Relaxed surfaces of Ga8SbAs7 (F-43m)

Miller indices refer to the conventional cell with roughly a = 11.6 Å. A slab's termination, or an adsorbate's site, needn't be the most stable one. Unless it was free, the lattice is the bulk crystal's, which may come from another functional.

A (110) slab (21 As, 24 Ga and 3 Sb atoms), relaxed in r2SCAN with the first 24 atoms held:
48
Lattice="8.1006 0 0 0 11.456 0 0 0 24.4784" pbc="T T F"
Sb 0 11.248 5.412
As 0 5.598 5.75
As 4.05 5.616 5.682
As 4.05 11.298 5.743
Ga 2.064 1.068 6.327
Ga 6.037 1.068 6.327
Ga 2.029 6.774 6.409
Ga 6.071 6.774 6.409
Ga 4.05 4.263 7.759
Ga 0 10.088 7.837
As 2.014 2.877 7.928
As 6.087 2.877 7.928
Ga 0 4.329 7.87
As 2.011 8.656 7.946
As 6.09 8.656 7.946
Ga 4.05 10.063 7.885
As 4.05 0 9.94
Ga 2.03 1.429 9.94
Ga 6.071 1.429 9.94
As 0 5.729 9.94
Sb 4.05 5.728 9.94
Ga 1.953 7.211 9.94
Ga 6.148 7.211 9.94
As 0 11.455 9.94
Ga 0 4.277 11.933
Ga 0 9.987 11.913
Ga 4.05 10.035 11.942
As 2.017 2.824 11.992
As 6.083 2.824 11.992
Ga 4.05 4.2 12.021
As 2.024 8.595 11.968
As 6.077 8.595 11.968
As 0 5.755 13.918
As 4.05 5.757 13.936
As 4.05 0.018 13.99
Ga 2.026 7.166 14.007
Ga 6.074 7.166 14.007
Ga 2.102 1.517 14.102
Ga 5.998 1.517 14.102
Sb 0 11.453 14.087
Ga 0 3.935 15.519
Ga 4.05 9.58 15.539
Ga 4.05 3.998 15.575
Ga 0 9.417 15.673
As 2.045 2.801 16.216
As 6.056 2.801 16.216
As 2.079 8.299 16.207
As 6.022 8.299 16.207

A (110) slab (21 As, 24 Ga and 3 Sb atoms), relaxed in r2SCAN with the first 24 atoms held:
48
Lattice="8.1006 0 0 0 11.456 0 0 0 24.4784" pbc="T T F"
As 2.046 2.788 5.771
As 6.054 2.788 5.771
As 2.078 8.331 5.765
As 6.022 8.331 5.765
Ga 0 9.455 6.309
Ga 0 3.927 6.448
Ga 4.05 3.994 6.398
Ga 4.05 9.608 6.439
Sb 0 0.01 7.926
Ga 2.101 1.538 7.911
Ga 6 1.538 7.911
As 4.05 0.036 7.996
As 0 5.769 8.028
As 4.05 5.776 8.015
Ga 2.025 7.185 7.959
Ga 6.076 7.185 7.959
Ga 4.05 4.245 9.94
As 2.026 2.864 10.012
As 6.075 2.864 10.012
Ga 0 4.299 10.008
As 2.024 8.592 10.014
As 6.076 8.592 10.014
Ga 4.05 10.027 10.018
Ga 0 9.973 10.086
Ga 2.028 1.416 12.006
Ga 6.073 1.416 12.006
As 0 5.71 12.039
Ga 1.946 7.204 12.019
Ga 6.154 7.204 12.019
As 4.05 11.448 12.028
Sb 4.05 5.692 12.094
As 0 11.44 12.093
As 2.012 2.85 14.042
As 6.088 2.85 14.042
As 2.012 8.64 14.025
As 6.089 8.64 14.025
Ga 0 4.303 14.106
Ga 4.05 10.046 14.08
Ga 0 10.061 14.188
Ga 4.05 4.222 14.262
Ga 2.059 1.047 15.649
Ga 6.042 1.047 15.649
Ga 2.034 6.757 15.562
Ga 6.067 6.757 15.562
As 0 5.584 16.215
As 4.05 11.278 16.216
As 4.05 5.606 16.317
Sb 0 11.245 16.603

A (110) slab with CO added as an adsorbate (21 As, 1 C, 24 Ga, 1 O and 3 Sb atoms), relaxed in r2SCAN with the first 24 atoms held:
50
Lattice="8.1006 0 0 0 11.456 0 0 0 24.4784" pbc="T T F"
Sb 0 11.248 5.412
As 0 5.598 5.75
As 4.05 5.616 5.682
As 4.05 11.298 5.743
Ga 2.064 1.068 6.327
Ga 6.037 1.068 6.327
Ga 2.029 6.774 6.409
Ga 6.071 6.774 6.409
Ga 4.05 4.263 7.759
Ga 0 10.088 7.837
As 2.014 2.877 7.928
As 6.087 2.877 7.928
Ga 0 4.329 7.87
As 2.011 8.656 7.946
As 6.09 8.656 7.946
Ga 4.05 10.063 7.885
As 4.05 0 9.94
Ga 2.03 1.429 9.94
Ga 6.071 1.429 9.94
As 0 5.729 9.94
Sb 4.05 5.728 9.94
Ga 1.953 7.211 9.94
Ga 6.148 7.211 9.94
As 0 11.455 9.94
Ga 0.001 4.273 11.934
Ga 0.001 9.994 11.918
Ga 4.051 10.037 11.943
As 2.017 2.819 11.994
As 6.086 2.82 11.993
Ga 4.051 4.192 12.014
As 2.023 8.6 11.966
As 6.079 8.601 11.965
As 0.001 5.749 13.922
As 4.052 5.741 13.91
As 4.053 0.022 13.993
Ga 2.035 7.153 13.986
Ga 6.068 7.155 13.986
Sb 0.003 0 14.1
Ga 2.107 1.529 14.118
Ga 6 1.529 14.116
Ga 0.006 3.932 15.533
Ga 4.049 9.577 15.529
Ga 4.053 4.139 15.714
Ga 0.003 9.404 15.671
As 2.051 2.807 16.223
As 6.059 2.81 16.22
As 2.086 8.28 16.194
As 6.017 8.287 16.192
C 4.067 5.335 17.531
O 4.08 5.651 18.613

A (110) slab with CO added as an adsorbate (21 As, 1 C, 24 Ga, 1 O and 3 Sb atoms), relaxed in r2SCAN with the first 24 atoms held:
50
Lattice="8.1006 0 0 0 11.456 0 0 0 24.4784" pbc="T T F"
As 2.046 2.788 5.771
As 6.054 2.788 5.771
As 2.078 8.331 5.765
As 6.022 8.331 5.765
Ga 0 9.455 6.309
Ga 0 3.927 6.448
Ga 4.05 3.994 6.398
Ga 4.05 9.608 6.439
Sb 0 0.01 7.926
Ga 2.101 1.538 7.911
Ga 6 1.538 7.911
As 4.05 0.036 7.996
As 0 5.769 8.028
As 4.05 5.776 8.015
Ga 2.025 7.185 7.959
Ga 6.076 7.185 7.959
Ga 4.05 4.245 9.94
As 2.026 2.864 10.012
As 6.075 2.864 10.012
Ga 0 4.299 10.008
As 2.024 8.592 10.014
As 6.076 8.592 10.014
Ga 4.05 10.027 10.018
Ga 0 9.973 10.086
Ga 2.027 1.42 12.009
Ga 6.073 1.419 12.01
As 8.1 5.706 12.044
Ga 1.946 7.198 12.011
Ga 6.153 7.201 12.02
As 4.05 11.451 12.027
Sb 4.05 5.69 12.096
As 0 11.443 12.09
As 6.089 2.85 14.05
As 2.013 2.857 14.048
As 2.012 8.63 13.996
As 6.088 8.636 14.03
Ga 0 4.313 14.123
Ga 4.044 10.039 14.067
Ga 0.007 10.051 14.172
Ga 4.053 4.23 14.271
Ga 2.057 1.046 15.643
Ga 6.035 1.032 15.639
Ga 6.069 6.758 15.579
Ga 2.027 6.884 15.698
As 8.095 5.585 16.231
As 4.042 11.266 16.21
As 4.058 5.605 16.322
Sb 0.001 11.235 16.591
C 2.064 8.028 17.561
O 2.148 8.346 18.639

A (110) slab with CO added as an adsorbate (21 As, 1 C, 24 Ga, 1 O and 3 Sb atoms), relaxed in r2SCAN with the first 24 atoms held:
50
Lattice="8.1006 0 0 0 11.456 0 0 0 24.4784" pbc="T T F"
As 2.046 2.788 5.771
As 6.054 2.788 5.771
As 2.078 8.331 5.765
As 6.022 8.331 5.765
Ga 0 9.455 6.309
Ga 0 3.927 6.448
Ga 4.05 3.994 6.398
Ga 4.05 9.608 6.439
Sb 0 0.01 7.926
Ga 2.101 1.538 7.911
Ga 6 1.538 7.911
As 4.05 0.036 7.996
As 0 5.769 8.028
As 4.05 5.776 8.015
Ga 2.025 7.185 7.959
Ga 6.076 7.185 7.959
Ga 4.05 4.245 9.94
As 2.026 2.864 10.012
As 6.075 2.864 10.012
Ga 0 4.299 10.008
As 2.024 8.592 10.014
As 6.076 8.592 10.014
Ga 4.05 10.027 10.018
Ga 0 9.973 10.086
Ga 2.027 1.409 12.002
Ga 6.072 1.413 12.007
As 0.003 5.714 12.037
Ga 1.949 7.208 12.022
Ga 6.157 7.208 12.023
As 4.051 11.444 12.032
Sb 4.055 5.697 12.088
As 8.099 11.438 12.091
As 2.016 2.846 14.014
As 6.093 2.847 14.046
As 2.01 8.645 14.029
As 6.086 8.639 14.033
Ga 0.008 4.299 14.095
Ga 4.049 10.055 14.094
Ga 4.048 4.215 14.242
Ga 8.097 10.066 14.188
Ga 6.067 6.747 15.556
Ga 2.033 6.756 15.556
Ga 6.06 1.049 15.663
Ga 2.103 1.191 15.783
As 0.004 5.576 16.21
As 4.072 11.278 16.227
As 4.046 5.596 16.304
Sb 0.023 11.244 16.588
C 2.213 2.406 17.553
O 2.184 2.8 18.61
